Relaxed surfaces of Sc9Mg3O2 (P-3m1)

Miller indices refer to the conventional cell with roughly a = 6.4 Å, c = 7.9 Å. A slab's termination, or an adsorbate's site, needn't be the most stable one. Unless it was free, the lattice is the bulk crystal's, which may come from another functional.

A (0001) slab (6 Mg, 4 O and 18 Sc atoms, net moment 1 μB), relaxed in r2SCAN with the first 9 atoms held:
28
Lattice="6.3973 0 0 -3.1986 5.5402 0 0 0 29.2548" pbc="T T F"
Mg 0 3.693 13.9
Sc 1.629 0.941 13.965
Sc 4.768 0.941 13.965
Sc 3.199 3.659 13.965
O 3.199 1.847 15.29
Mg 0 0 16.532
Sc 3.199 0 16.532
Sc -1.599 2.77 16.532
Sc 1.599 2.77 16.532
O 3.199 1.847 7.947
Sc -1.585 2.778 8.648
Sc 1.585 2.778 8.648
Sc 0 5.524 8.648
Mg 0 0 8.747
O 0 3.693 9.962
Sc 0 1.875 11.227
Sc -1.575 4.603 11.227
Sc 1.575 4.603 11.227
Mg 3.199 1.847 11.342
O 0 3.693 17.768
Sc 0 1.88 19.126
Sc -1.571 4.6 19.126
Sc 1.571 4.6 19.126
Mg 3.199 1.847 19.163
Sc 1.594 0.92 21.789
Sc 4.804 0.92 21.789
Mg 0 3.693 21.755
Sc 3.199 3.7 21.789

A (10-11) slab (9 Mg, 6 O and 27 Sc atoms, net moment 8.6 μB), relaxed in r2SCAN with the first 14 atoms held:
42
Lattice="6.3973 0 0 3.1986 9.6 0 0 0 26.3033" pbc="T T F"
Sc 1.57 1.652 12.024
Sc 4.828 1.652 12.024
O 6.397 3.257 12.049
Sc 4.798 4.804 12.012
Sc 7.997 4.804 12.012
O 3.199 6.351 11.975
Sc 4.768 7.957 11.999
Sc 8.026 7.957 11.999
Sc 3.199 6.388 14.22
Sc 3.199 0.023 14.329
Mg 3.199 3.205 14.274
Sc 6.397 3.205 14.274
Mg 6.397 6.421 14.285
Mg 3.199 9.59 14.263
O 6.397 9.504 7.433
Sc 1.635 1.546 7.541
Sc 4.763 1.546 7.541
Sc 1.631 4.855 7.549
Sc 4.767 4.855 7.549
O 3.199 6.509 7.511
Sc 4.807 8.012 7.544
Sc 7.988 8.012 7.544
Sc 3.199 0.017 9.741
Mg 3.199 3.195 9.727
Sc 6.397 3.208 9.749
Mg 6.397 6.405 9.749
Mg 6.397 0.019 9.765
Sc 3.199 6.398 9.754
O 3.199 0.045 16.533
O 6.397 3.165 16.48
Sc 1.6 1.605 16.557
Sc 4.798 1.605 16.557
Sc 4.82 4.78 16.558
Sc 7.975 4.78 16.558
Sc 4.82 8.038 16.576
Sc 7.974 8.038 16.576
Sc 3.199 0.003 18.683
Mg 6.397 0.014 18.719
Mg 3.199 3.206 18.709
Sc 6.397 3.211 18.651
Mg 6.397 6.399 18.694
Sc 3.199 6.405 18.751

A (02-21) slab (12 Mg, 8 O and 36 Sc atoms, net moment 13 μB), relaxed in r2SCAN:
56
Lattice="6.3973 0 0 -3.1986 16.6301 0 0 0 25.3043" pbc="T T F"
O 3.199 1.808 7.956
Sc 3.199 3.669 8.64
Sc 1.582 0.887 8.673
Sc 4.815 0.887 8.673
Mg 0 3.717 8.75
Sc 1.606 6.494 8.736
Sc 4.792 6.494 8.736
Mg 3.199 9.263 8.715
Mg 0 14.728 8.747
Sc 3.199 14.801 8.745
Sc 0 9.29 8.768
Sc -1.559 11.964 8.787
Sc 1.559 11.964 8.787
O 0 0.01 10.027
O 0 11.047 10.126
Sc 0 1.85 11.275
Mg 3.199 1.842 11.341
Sc 1.573 4.59 11.328
Sc 4.825 4.59 11.328
Sc 3.199 7.44 11.337
Sc 0 12.892 11.332
Sc -1.614 15.733 11.277
Sc 1.614 15.733 11.277
Mg 0 7.383 11.363
Sc -1.603 10.166 11.364
Sc 1.603 10.166 11.364
Mg 3.199 12.946 11.357
O 3.199 9.296 12.647
O 0 3.634 12.657
Sc 1.596 2.763 13.94
Sc 4.801 2.763 13.94
Mg 3.199 5.547 13.942
Mg 3.199 16.613 13.948
Sc 3.199 0.037 13.972
Sc 0 5.489 13.968
Sc 1.626 8.34 13.976
Sc 4.771 8.34 13.976
Mg 0 11.087 13.963
Sc 3.199 11.08 14.029
Sc -1.614 13.827 14.028
Sc 1.614 13.827 14.028
O 3.199 1.883 15.179
O 3.199 12.919 15.278
Sc 1.64 0.965 16.518
Sc 4.758 0.965 16.518
Sc 3.199 3.639 16.536
Mg 0 3.666 16.589
Sc 1.593 6.435 16.569
Sc 4.804 6.435 16.569
Mg 3.199 9.212 16.555
Sc -1.617 12.042 16.632
Sc 1.617 12.042 16.632
Mg 0 14.832 16.557
Sc 3.199 14.758 16.559
Sc 0 9.26 16.664
O 0 11.121 17.349

A (01-11) slab (9 Mg, 6 O and 27 Sc atoms, net moment 6.7 μB), relaxed in r2SCAN with the first 14 atoms held:
42
Lattice="6.3973 0 0 -3.1986 9.6 0 0 0 27.7601" pbc="T T F"
Sc 0 3.197 11.975
Mg 3.199 3.197 11.975
Sc 1.57 0.558 12.688
Sc 4.828 0.558 12.688
O 0 5.277 12.766
Sc 0 7.406 13.481
Mg 3.199 7.478 13.472
Sc 1.599 4.796 14.237
Sc 4.798 4.796 14.237
Mg 0 2.114 15.002
Sc 3.199 2.186 14.992
O 3.199 4.315 15.708
Sc -1.629 9.034 15.786
Sc 1.629 9.034 15.786
Mg 0 0.032 7.482
Sc 3.199 0.231 7.487
Sc -1.609 7.014 8.168
Sc 1.609 7.014 8.168
O 3.199 2.02 8.5
Sc 3.199 4.13 8.779
Mg 0 4.276 8.905
Sc 1.567 1.6 9.775
Sc 4.83 1.6 9.775
Sc 3.199 8.568 10.424
Mg 0 8.512 10.474
O 0 1.103 11.239
Sc -1.576 5.813 11.165
Sc 1.576 5.813 11.165
Mg 0 6.404 16.509
Sc 3.199 6.406 16.601
Sc 1.634 3.763 17.27
Sc 4.764 3.763 17.27
O 3.199 8.519 17.312
Sc 0 1.085 17.871
Mg 3.199 1.06 17.908
Sc -1.608 8.094 18.863
Sc 1.608 8.094 18.863
Mg 3.199 5.185 19.555
Sc 0 5.317 19.581
O 0 7.301 19.745
Sc 1.598 2.412 20.174
Sc 4.8 2.412 20.174

A (02-21) slab (12 Mg, 8 O and 36 Sc atoms, net moment 12.3 μB), relaxed in r2SCAN:
56
Lattice="6.3973 0 0 -3.1986 16.6301 0 0 0 25.3906" pbc="T T F"
O 0 7.436 8.015
Sc 3.199 3.673 8.731
Sc 1.594 6.477 8.694
Sc 4.804 6.477 8.694
Sc 1.554 0.883 8.768
Sc 4.843 0.883 8.768
Mg 0 3.642 8.751
Sc 0 9.28 8.784
Mg 3.199 9.282 8.812
Sc -1.562 11.987 8.838
Sc 1.562 11.987 8.838
Mg 0 14.769 8.77
Sc 3.199 14.828 8.791
O 0 0.021 10.113
O 0 11.058 10.159
Mg 3.199 1.839 11.343
Sc -1.624 15.719 11.336
Sc 1.624 15.719 11.336
Sc 0 1.834 11.367
Sc 1.562 4.595 11.359
Sc 4.835 4.595 11.359
Sc 3.199 7.467 11.354
Sc -1.594 10.163 11.406
Sc 1.594 10.163 11.406
Sc 0 12.899 11.382
Mg 3.199 12.947 11.392
Mg 0 7.372 11.456
O 0 3.635 12.684
O 3.199 9.294 12.706
Mg 3.199 5.557 13.935
Sc 3.199 0.03 14.009
Sc 1.604 2.766 13.985
Sc 4.793 2.766 13.985
Sc 0 5.463 14.037
Sc 1.636 8.334 14.031
Sc 4.761 8.334 14.031
Mg 0 11.09 14.047
Sc 3.199 11.095 14.024
Mg 3.199 16.612 13.999
Sc -1.624 13.841 14.055
Sc 1.624 13.841 14.055
O 3.199 1.872 15.232
O 3.199 12.909 15.278
Sc 1.636 0.942 16.552
Sc 4.761 0.942 16.552
Mg 0 3.647 16.578
Sc 3.199 3.649 16.606
Mg 3.199 9.288 16.64
Sc -1.645 12.046 16.622
Sc 1.645 12.046 16.622
Sc 3.199 14.731 16.6
Mg 0 14.79 16.621
Sc 1.605 6.452 16.696
Sc 4.792 6.452 16.696
Sc 0 9.256 16.66
O 3.199 5.493 17.376

A (02-21) slab (12 Mg, 8 O and 36 Sc atoms, net moment 12.9 μB), relaxed in r2SCAN with the first 28 atoms held:
56
Lattice="6.3973 0 0 -3.1986 16.6301 0 0 0 24.0946" pbc="T T F"
O 0 0.059 10.062
O 0 11.024 10.105
Sc 0 1.846 11.389
Mg 3.199 1.846 11.389
Sc 1.57 4.58 11.421
Sc 4.828 4.58 11.421
Mg 0 7.372 11.396
Sc 3.199 7.444 11.406
Sc -1.599 10.161 11.389
Sc 1.599 10.161 11.389
Sc 0 12.878 11.372
Mg 3.199 12.95 11.383
Sc -1.629 15.742 11.358
Sc 1.629 15.742 11.358
O 0 3.632 12.717
O 3.199 9.297 12.674
Sc 3.199 0.052 14.018
Sc 1.599 2.769 14.001
Sc 4.798 2.769 14.001
Sc 0 5.485 13.984
Mg 3.199 5.558 13.995
Sc 1.629 8.35 13.97
Sc 4.768 8.35 13.97
Mg 0 11.084 14.001
Sc 3.199 11.084 14.001
Sc -1.629 13.818 14.033
Sc 1.629 13.818 14.033
Mg 3.199 16.609 14.007
O 3.199 1.815 8.008
O 0 7.416 7.997
Sc 1.58 0.908 8.735
Sc 4.817 0.908 8.735
Sc 3.199 3.671 8.703
Sc 1.602 6.483 8.694
Sc 4.795 6.483 8.694
Sc 0 9.272 8.739
Mg 3.199 9.272 8.804
Sc -1.561 11.976 8.818
Sc 1.561 11.976 8.818
Mg 0 14.747 8.815
Sc 3.199 14.831 8.802
Mg 0 3.699 8.851
O 3.199 1.888 15.241
O 3.199 12.894 15.261
Sc 1.638 0.956 16.571
Sc 4.759 0.956 16.571
Sc 3.199 3.642 16.595
Mg 0 3.679 16.638
Sc 1.592 6.46 16.587
Sc 4.805 6.46 16.587
Sc 0 9.239 16.59
Mg 3.199 9.248 16.616
Sc -1.642 12.036 16.601
Sc 1.642 12.036 16.601
Sc 3.199 14.726 16.58
Mg 0 14.786 16.604

A (10-10) slab (12 Mg, 8 O and 36 Sc atoms, net moment 3.3 μB), relaxed in r2SCAN:
56
Lattice="6.3973 0 0 0 15.6801 0 0 0 25.9804" pbc="T T F"
Sc 1.499 15.585 7.481
Sc 4.898 15.585 7.481
Mg 0 2.516 8.319
Sc 3.199 2.55 8.315
Sc 3.199 10.46 8.407
Mg 0 10.509 8.478
O 0 14.404 8.52
O 0 6.343 8.889
Sc 1.594 5.221 9.206
Sc 4.804 5.221 9.206
Sc 1.584 13.088 9.258
Sc 4.813 13.088 9.258
Sc 0 7.84 10.227
Mg 3.199 7.827 10.236
Mg 3.199 15.671 10.188
Sc 0 15.668 10.281
Sc 1.573 2.594 11.113
Sc 4.824 2.594 11.113
Sc 1.582 10.403 11.111
Sc 4.815 10.403 11.111
Sc 3.199 5.3 12.036
O 0 1.27 12.079
Mg 0 5.183 12.11
O 0 9.1 12.106
Mg 0 13.038 12.081
Sc 3.199 13.107 12.076
Sc 1.607 0.004 12.991
Sc 4.791 0.004 12.991
Sc 1.592 7.836 12.989
Sc 4.805 7.836 12.989
Sc 0 2.54 13.944
Mg 3.199 2.658 13.87
O 3.199 6.57 13.901
Sc 0 10.413 13.905
Mg 3.199 10.482 13.899
O 3.199 14.42 13.875
Sc 1.626 5.246 14.867
Sc 4.772 5.246 14.867
Sc 1.616 13.117 14.869
Sc 4.781 13.117 14.869
Mg 0 0.013 15.745
Sc 3.199 7.852 15.7
Sc 3.199 0 15.754
Mg 0 7.849 15.792
Sc 1.614 10.432 16.723
Sc 4.783 10.432 16.723
Sc 1.605 2.619 16.775
Sc 4.792 2.619 16.775
O 3.199 1.497 17.091
O 3.199 9.116 17.461
Mg 3.199 13.011 17.502
Sc 0 13.06 17.573
Sc 0 5.29 17.665
Mg 3.199 5.324 17.661
Sc 1.699 7.935 18.499
Sc 4.698 7.935 18.499

A (20-21) slab (12 Mg, 8 O and 36 Sc atoms, net moment 12.6 μB), relaxed in r2SCAN:
56
Lattice="6.3973 0 0 3.1986 16.6301 0 0 0 24.5723" pbc="T T F"
Sc 3.199 1.338 7.559
Mg 6.397 1.251 7.617
Sc 4.71 9.381 7.594
Sc 8.084 9.381 7.594
O 3.199 7.831 7.944
Sc 1.617 6.453 8.424
Sc 4.78 6.453 8.424
Mg 6.397 14.866 8.437
Sc 3.199 14.807 8.475
O 6.397 5.072 8.938
Sc 1.589 3.499 9.214
Sc 4.808 3.499 9.214
Mg 3.199 11.688 9.169
Sc 6.397 11.761 9.22
Sc 1.563 0.303 10.056
Sc 4.834 0.303 10.056
Sc 3.199 8.578 10.137
Mg 6.397 8.637 10.142
O 3.199 15.359 10.574
Sc 4.801 13.863 10.938
Sc 7.993 13.863 10.938
Mg 3.199 5.548 11.025
Sc 6.397 5.568 11.064
O 6.397 12.35 11.368
Sc 4.822 10.825 11.79
Sc 7.972 10.825 11.79
Sc 3.199 2.495 11.883
Mg 6.397 2.459 11.856
Sc 3.199 15.99 12.689
Mg 6.397 16.026 12.716
Sc 1.575 7.66 12.783
Sc 4.822 7.66 12.783
O 6.397 6.135 13.205
Mg 3.199 12.937 13.547
Sc 6.397 12.917 13.508
Sc 1.596 4.622 13.634
Sc 4.801 4.622 13.634
O 3.199 3.126 13.999
Mg 6.397 9.848 14.431
Sc 3.199 9.907 14.436
Sc 1.635 1.552 14.516
Sc 4.762 1.552 14.516
Sc 6.397 6.724 15.352
Mg 3.199 6.797 15.403
Sc 4.808 14.986 15.358
Sc 7.987 14.986 15.358
O 6.397 13.413 15.634
Mg 6.397 3.62 16.136
Sc 3.199 3.678 16.097
Sc 4.78 12.032 16.149
Sc 8.014 12.032 16.149
O 3.199 10.654 16.629
Sc 6.397 0.517 17.013
Mg 3.199 0.605 16.955
Sc 4.71 9.105 16.978
Sc 8.084 9.105 16.978

A (11-20) slab (12 Mg, 8 O and 36 Sc atoms, net moment 9.3 μB), relaxed in r2SCAN with the first 28 atoms held:
56
Lattice="7.8401 0 0 0 11.0804 0 0 0 26.125" pbc="T T F"
Mg 0 0 10.649
Sc 5.273 1.881 10.649
Mg 2.632 3.693 10.649
O 6.598 3.693 10.649
Sc 0 5.54 10.649
O 1.242 7.387 10.649
Mg 5.208 7.387 10.649
Sc 2.567 9.199 10.649
Sc 0 2.77 12.248
Sc 5.273 4.6 12.218
Sc 2.567 6.481 12.218
Sc 0 8.31 12.248
Sc 2.567 0.941 12.278
Sc 5.273 10.14 12.278
Sc 0 0 13.847
O 1.242 1.847 13.847
Mg 5.208 1.847 13.847
Sc 2.567 3.659 13.847
Mg 0 5.54 13.847
Sc 5.273 7.421 13.847
Mg 2.632 9.234 13.847
O 6.598 9.234 13.847
Sc 2.567 0.941 15.417
Sc 0 2.77 15.447
Sc 0 8.31 15.447
Sc 5.273 10.14 15.417
Sc 5.273 4.6 15.476
Sc 2.567 6.481 15.476
Sc 0 0 7.385
Sc 2.381 3.43 7.405
Sc 5.459 7.65 7.405
Mg 5.148 1.875 7.508
Mg 0 5.54 7.484
Mg 2.692 9.206 7.508
O 1.183 1.75 7.696
O 6.657 9.331 7.696
Sc 2.563 0.865 9.052
Sc 7.758 2.739 9.063
Sc 5.227 4.631 9.052
Sc 2.613 6.45 9.052
Sc 0.082 8.341 9.063
Sc 5.277 10.215 9.052
Sc 0 5.54 16.908
Sc 5.269 1.884 17.03
O 6.614 3.718 17.025
O 1.226 7.363 17.025
Sc 2.571 9.196 17.03
Mg 0 0 17.136
Mg 2.661 3.702 17.072
Mg 5.179 7.379 17.072
Sc 2.615 0.931 18.603
Sc 0.039 2.92 18.621
Sc 5.345 4.672 18.589
Sc 2.495 6.408 18.589
Sc 7.801 8.16 18.621
Sc 5.225 10.149 18.603

A (01-13) slab (15 Mg, 10 O and 45 Sc atoms, net moment 12.1 μB), relaxed in r2SCAN with the first 27 atoms held:
70
Lattice="6.3973 0 0 -3.1986 18.3769 0 0 0 26.3408" pbc="T T F"
Mg 0 10.021 10.995
Sc 3.199 10.021 10.995
O 3.199 7.821 11.331
Sc -1.57 16.978 11.438
Sc 1.57 16.978 11.438
Mg 0 5.558 11.8
Sc 3.199 5.617 11.756
Sc -1.599 12.527 12.177
Sc 1.599 12.527 12.177
Mg 0 1.119 12.554
Sc 3.199 1.06 12.598
Sc 1.629 8.076 12.916
Sc 4.768 8.076 12.916
O 0 17.232 13.024
Sc 0 15.032 13.359
Mg 3.199 15.032 13.359
O 0 12.832 13.694
Sc 1.57 3.612 13.802
Sc 4.828 3.612 13.802
Sc 0 10.627 14.12
Mg 3.199 10.569 14.164
Sc -1.599 17.538 14.541
Sc 1.599 17.538 14.541
Mg 3.199 6.129 14.918
Sc 0 6.071 14.962
Sc -1.57 13.086 15.28
Sc 1.57 13.086 15.28
Sc 1.553 2.298 7.545
Sc 4.844 2.298 7.545
Sc 0 9.184 7.886
Mg 3.199 9.458 7.894
Sc -1.599 16.687 8.244
Sc 1.599 16.687 8.244
Sc 0 5.039 8.449
Mg 3.199 4.915 8.502
O 0 7.196 8.535
O 0 2.815 9.002
Sc -1.651 11.92 9.046
Sc 1.651 11.92 9.046
Mg 3.199 0.606 9.535
Sc 0 0.63 9.601
Sc 1.627 7.456 9.846
Sc 4.77 7.456 9.846
Mg 0 14.518 10.086
Sc 3.199 14.479 10.161
Sc 1.568 3.166 10.51
Sc 4.83 3.166 10.51
O 3.199 12.223 10.673
O 0 3.835 15.341
Mg 3.199 1.639 15.741
Sc 0 1.667 15.806
Sc 1.613 8.602 16.14
Sc 4.784 8.602 16.14
O 3.199 17.843 16.065
Sc 3.199 15.628 16.373
Mg 0 15.616 16.482
Sc 1.566 4.246 16.871
Sc 4.831 4.246 16.871
Mg 0 11.21 17.301
O 3.199 8.776 17.481
Sc 3.199 10.972 17.466
Sc -1.655 18.036 17.72
Sc 1.655 18.036 17.72
Mg 0 6.696 18.016
Sc 3.199 6.713 18.145
O 3.199 4.565 18.157
Sc -1.615 13.775 18.366
Sc 1.615 13.775 18.366
Sc 3.199 2.509 18.748
Mg 0 2.189 18.827

A (21-30) slab (15 Mg, 10 O and 45 Sc atoms, net moment 11 μB), relaxed in r2SCAN with the first 25 atoms held:
70
Lattice="7.8401 0 0 0 16.9256 0 0 0 25.409" pbc="T T F"
Sc 0 4.231 10.946
Sc 0 12.694 10.946
Sc 2.567 2.44 11.321
Mg 2.632 10.881 11.295
O 6.598 10.881 11.295
Sc 5.273 9.101 11.638
Sc 5.273 0.593 11.677
Mg 0 7.254 11.993
Sc 0 15.717 11.993
Sc 2.567 5.407 12.349
Sc 2.567 13.914 12.31
O 1.242 3.627 12.691
Mg 5.208 3.627 12.691
Sc 5.273 12.067 12.666
Sc 0 1.813 13.04
Sc 0 10.276 13.04
Mg 2.632 0 13.389
O 6.598 0 13.389
Sc 2.567 8.485 13.415
Sc 5.273 15.146 13.732
Sc 5.273 6.638 13.771
Sc 0 4.836 14.087
Mg 0 13.299 14.087
Sc 2.567 3.034 14.404
Sc 2.567 11.452 14.443
Sc 5.116 13.863 7.56
Mg 7.778 12.122 7.816
Sc 7.668 3.716 7.889
Sc 2.446 10.114 8.129
Sc 2.503 1.762 8.2
Sc 5.272 0.028 8.552
Mg 5.178 8.514 8.551
Sc 0.063 6.706 8.761
O 1.281 8.506 8.772
Sc 0.083 15.116 8.807
Mg 2.58 4.787 9.142
O 6.658 4.872 9.286
Sc 2.538 13.236 9.268
Sc 5.205 3.025 9.621
Sc 5.203 11.456 9.584
Mg 7.839 1.208 9.877
Sc 7.795 9.674 9.926
Sc 2.595 7.832 10.264
Sc 2.646 16.28 10.273
Sc 5.298 6.028 10.467
O 1.252 14.533 10.606
Mg 5.231 14.503 10.583
O 1.225 9.636 14.766
Mg 5.188 9.647 14.84
Sc 5.226 1.16 14.859
Sc 7.812 7.84 15.069
Sc 7.832 16.363 15.125
O 6.586 6.054 15.447
Mg 2.632 6.058 15.485
Sc 2.643 14.515 15.461
Sc 5.296 4.232 15.741
Sc 5.334 12.736 15.907
Mg 0.076 2.495 16.203
Sc 0.014 10.845 16.26
Sc 2.498 8.988 16.476
O 1.349 15.711 16.579
Sc 2.542 0.536 16.69
Sc 5.295 7.201 16.855
Mg 5.229 15.767 16.873
O 6.908 12.405 17.09
Sc 7.811 5.47 17.18
Sc 0.158 14.051 17.262
Mg 2.66 12.068 17.41
Sc 2.754 3.721 17.485
Sc 5.367 1.919 17.826

A (10-12) slab (12 Mg, 8 O and 36 Sc atoms, net moment 8.9 μB), relaxed in r2SCAN with the first 21 atoms held:
56
Lattice="6.3973 0 0 0 13.5736 0 0 0 27.2518" pbc="T T F"
Sc 1.599 2.267 11.241
Sc 4.798 2.267 11.241
O 3.199 3.738 11.721
Mg 0 10.552 11.759
Sc 3.199 10.561 11.832
Sc 1.629 5.243 12.28
Sc 4.768 5.243 12.28
Sc 0 0.006 12.841
Mg 3.199 0.006 12.841
Sc 1.629 8.342 13.402
Sc 4.768 8.342 13.402
Mg 0 3.033 13.923
Sc 3.199 3.024 13.85
O 3.199 9.847 13.96
Sc 1.599 11.318 14.441
Sc 4.798 11.318 14.441
O 0 12.789 14.921
Sc 0 6.038 15.032
Mg 3.199 6.029 14.959
Sc 1.57 0.721 15.48
Sc 4.828 0.721 15.48
Sc 3.199 12.012 7.566
Mg 0 12.098 7.624
O 3.199 5.694 7.966
Sc 1.564 6.82 8.047
Sc 4.833 6.82 8.047
O 0 8.25 8.636
Mg 3.199 1.436 8.67
Sc 0 1.488 8.728
Sc 1.576 9.745 9.083
Sc 4.821 9.745 9.083
Sc 3.199 4.5 9.599
Mg 0 4.522 9.659
Sc 1.569 12.837 10.137
Sc 4.828 12.837 10.137
Sc 0 7.494 10.694
O 0 0.795 10.788
Mg 3.199 7.562 10.752
Sc 3.199 9.039 16.006
Mg 0 9.056 16.04
Sc 1.577 3.82 16.651
Sc 4.821 3.82 16.651
O 0 5.373 17.125
Sc 0 12.079 17.114
Mg 3.199 12.05 17.088
Sc 1.606 6.812 17.676
Sc 4.791 6.812 17.676
O 3.199 8.285 18.042
Sc 3.199 1.448 18.214
Mg 0 1.507 18.234
Sc 1.615 9.772 18.636
Sc 4.782 9.772 18.636
Sc 0 4.592 19.148
Mg 3.199 4.52 19.156
Sc 1.602 12.677 19.682
Sc 4.795 12.677 19.682

A (10-11) slab (6 Mg, 4 O and 18 Sc atoms), relaxed in RPBE with the first 14 atoms held:
28
Lattice="6.4838 0 0 3.2419 9.7249 0 0 0 21.8632" pbc="T T F"
O 3.242 6.556 6.248
O 6.484 9.65 6.18
Sc 1.659 1.528 6.266
Sc 4.825 1.528 6.266
Sc 1.658 4.942 6.286
Sc 4.826 4.942 6.286
Sc 4.866 8.105 6.253
Sc 8.101 8.105 6.253
Mg 6.484 0.012 8.536
Mg 3.242 3.229 8.519
Sc 3.242 6.483 8.527
Mg 6.484 6.483 8.527
Sc 6.484 9.708 8.476
Sc 6.484 3.258 8.579
O 6.484 3.278 10.819
Sc 4.865 4.86 10.845
Sc 8.103 4.86 10.845
O 3.242 6.439 10.768
Sc 4.845 8.081 10.843
Sc 8.122 8.081 10.843
Sc 1.604 1.647 10.861
Sc 4.88 1.647 10.861
Mg 3.242 3.248 13.009
Sc 6.484 3.24 12.99
Sc 3.242 6.482 12.959
Mg 6.484 6.483 12.998
Mg 3.242 9.717 12.982
Sc 3.242 0.004 13.076

A (10-11) slab (6 Mg, 4 O and 18 Sc atoms), relaxed in RPBE with the first 14 atoms held:
28
Lattice="6.4838 0 0 3.2419 9.7249 0 0 0 21.8632" pbc="T T F"
Sc 3.242 0.005 6.345
Mg 3.242 3.242 6.368
Sc 6.484 3.247 6.367
Sc 3.242 6.475 6.407
Mg 6.484 6.492 6.379
Mg 3.242 9.713 6.411
Sc 1.593 1.665 8.531
Sc 4.891 1.665 8.531
O 6.484 3.291 8.508
Sc 1.621 4.862 8.543
Sc 4.863 4.862 8.543
O 3.242 6.433 8.579
Sc 4.835 8.059 8.555
Sc 8.132 8.059 8.555
Sc 6.484 3.259 10.837
Sc 3.242 6.486 10.822
Sc 6.484 9.702 10.832
Mg 6.484 0.016 10.851
Mg 3.242 3.236 10.895
Mg 6.484 6.471 10.865
Sc 1.66 1.523 13.1
Sc 4.824 1.523 13.1
Sc 1.659 4.947 13.097
Sc 4.825 4.947 13.097
O 3.242 6.56 13.113
Sc 4.867 8.108 13.1
Sc 8.1 8.108 13.1
O 6.484 9.649 13.162

A (10-11) slab with N added as an adsorbate (6 Mg, 1 N, 4 O and 18 Sc atoms), relaxed in RPBE with the first 14 atoms held:
29
Lattice="6.4838 0 0 3.2419 9.7249 0 0 0 21.8632" pbc="T T F"
Sc 3.242 0.005 6.345
Mg 3.242 3.242 6.368
Sc 6.484 3.247 6.367
Sc 3.242 6.475 6.407
Mg 6.484 6.492 6.379
Mg 3.242 9.713 6.411
Sc 1.593 1.665 8.531
Sc 4.891 1.665 8.531
O 6.484 3.291 8.508
Sc 1.621 4.862 8.543
Sc 4.863 4.862 8.543
O 3.242 6.433 8.579
Sc 4.835 8.059 8.555
Sc 8.132 8.059 8.555
Mg 0.001 0.002 10.842
Sc 6.481 3.256 10.83
Sc 3.242 6.455 10.844
Sc 3.242 0.014 10.869
Mg 3.241 3.236 10.852
Mg 6.485 6.487 10.855
Sc 1.583 1.662 13.113
Sc 4.897 1.66 13.116
N 6.48 3.237 13.053
Sc 4.9 4.822 13.114
Sc 8.062 4.817 13.113
O 3.246 6.529 13.078
Sc 4.867 8.109 13.108
Sc 8.107 8.104 13.107
O 6.49 9.687 13.11

A (10-11) slab with N added as an adsorbate (6 Mg, 1 N, 4 O and 18 Sc atoms), relaxed in RPBE with the first 14 atoms held:
29
Lattice="6.4838 0 0 3.2419 9.7249 0 0 0 21.8632" pbc="T T F"
Sc 3.242 0.005 6.345
Mg 3.242 3.242 6.368
Sc 6.484 3.247 6.367
Sc 3.242 6.475 6.407
Mg 6.484 6.492 6.379
Mg 3.242 9.713 6.411
Sc 1.593 1.665 8.531
Sc 4.891 1.665 8.531
O 6.484 3.291 8.508
Sc 1.621 4.862 8.543
Sc 4.863 4.862 8.543
O 3.242 6.433 8.579
Sc 4.835 8.059 8.555
Sc 8.132 8.059 8.555
Mg 6.484 0.023 10.812
Sc 6.484 3.324 10.811
Sc 3.242 6.427 10.8
Sc 6.484 9.699 10.771
Mg 3.242 3.241 10.897
Mg 6.484 6.472 10.871
O 3.241 6.545 13.046
Sc 1.57 1.436 13.082
Sc 4.914 1.436 13.082
Sc 1.656 4.958 13.119
Sc 4.826 4.958 13.118
Sc 4.793 8.189 13.052
Sc 8.174 8.189 13.052
O 6.484 9.697 13.11
N 3.242 9.703 13.289
